Relaxed crystal structures

Fe5Co3 (Im-3m), relaxed in r2SCAN:
{"group": "Im-3m", "cell": {"a": 5.672}, "sites": [["Fe", "2a", 0, 0, 0], ["Fe", "8c", 0.25, 0.25, 0.25], ["Co", "6b", 0, 0.5, 0.5]]}

Fe2Co5 (C2/m), relaxed in r2SCAN:
{"group": "C2/m", "cell": {"a": 8.935, "b": 2.814, "c": 6.312, "beta": 98.29}, "sites": [["Fe", "4i", 0.4287, 0, 0.2866], ["Co", "2a", 0, 0, 0], ["Co", "4i", 0.1421, 0, 0.4279], ["Co", "4i", 0.2846, 0, 0.8584]]}

Fe3Co2 (R-3m), relaxed in r2SCAN:
{"group": "R-3m", "cell": {"a": 4.015, "c": 12.312}, "sites": [["Fe", "3a", 0, 0, 0], ["Fe", "6c", 0, 0, 0.2031], ["Co", "6c", 0, 0, 0.4005]]}

Fe5Co4 (I4/mmm), relaxed in r2SCAN:
{"group": "I4/mmm", "cell": {"a": 8.523, "c": 2.825}, "sites": [["Fe", "2a", 0, 0, 0], ["Fe", "8i", 0.3302, 0, 0], ["Co", "8h", 0.3333, 0.3333, 0]]}

Fe8Co (I4/mmm), relaxed in r2SCAN:
{"group": "I4/mmm", "cell": {"a": 8.588, "c": 2.843}, "sites": [["Fe", "8h", 0.3355, 0.3355, 0], ["Fe", "8i", 0.3344, 0, 0], ["Co", "2a", 0, 0, 0]]}
